Relaxed structures from a DFT study of gaseous MgCl(NCO); name: chloro(isocyanato)magnesium

They can include metastable forms and fragments. An ion may have rearranged or come apart. Learned potentials proposed many of the starting structures.

The neutral form of MgCl(NCO) (1 C, 1 Cl, 1 Mg, 1 N and 1 O atoms, singlet), relaxed in ωB97X-D3(BJ):
5
pbc="F F F"
Mg 1.33 -0.08 -0.427
Cl 3.387 -0.225 -1.095
O -2.696 0.161 0.865
C -1.58 0.102 0.51
N -0.441 0.043 0.147

The cation of MgCl(NCO) (1 C, 1 Cl, 1 Mg, 1 N and 1 O atoms, charge +1, doublet), relaxed in ωB97X-D3(BJ):
5
pbc="F F F"
Mg 1.481 -0.123 -0.354
Cl 3.535 -0.302 -0.85
O -2.813 0.234 0.675
C -1.695 0.143 0.407
N -0.507 0.047 0.122

The anion of MgCl(NCO) (1 C, 1 Cl, 1 Mg, 1 N and 1 O atoms, charge -1, doublet), relaxed in ωB97X-D3(BJ):
5
pbc="F F F"
Mg 1.506 -0.858 0.045
Cl 2.896 0.365 -1.316
O -2.597 0.499 0.607
C -1.464 0.164 0.423
N -0.341 -0.169 0.24

The neutral form of Mg(NCO) (1 C, 1 Mg, 1 N and 1 O atoms, doublet), relaxed in ωB97X-D3(BJ):
4
pbc="F F F"
Mg 0.589 0.738 -2.115
O -0.496 -0.624 1.785
C -0.198 -0.248 0.711
N 0.105 0.134 -0.381

The cation of Mg(NCO) (1 C, 1 Mg, 1 N and 1 O atoms, charge +1, singlet), relaxed in ωB97X-D3(BJ):
4
pbc="F F F"
Mg 0.587 0.697 -2.044
O -0.502 -0.599 1.753
C -0.2 -0.238 0.698
N 0.116 0.14 -0.407

The anion of Mg(NCO) (1 C, 1 Mg, 1 N and 1 O atoms, charge -1, singlet), relaxed in ωB97X-D3(BJ):
4
pbc="F F F"
Mg 0.415 2.371 0.306
O -0.338 -1.959 -0.253
C -0.138 -0.787 -0.102
N 0.061 0.374 0.049
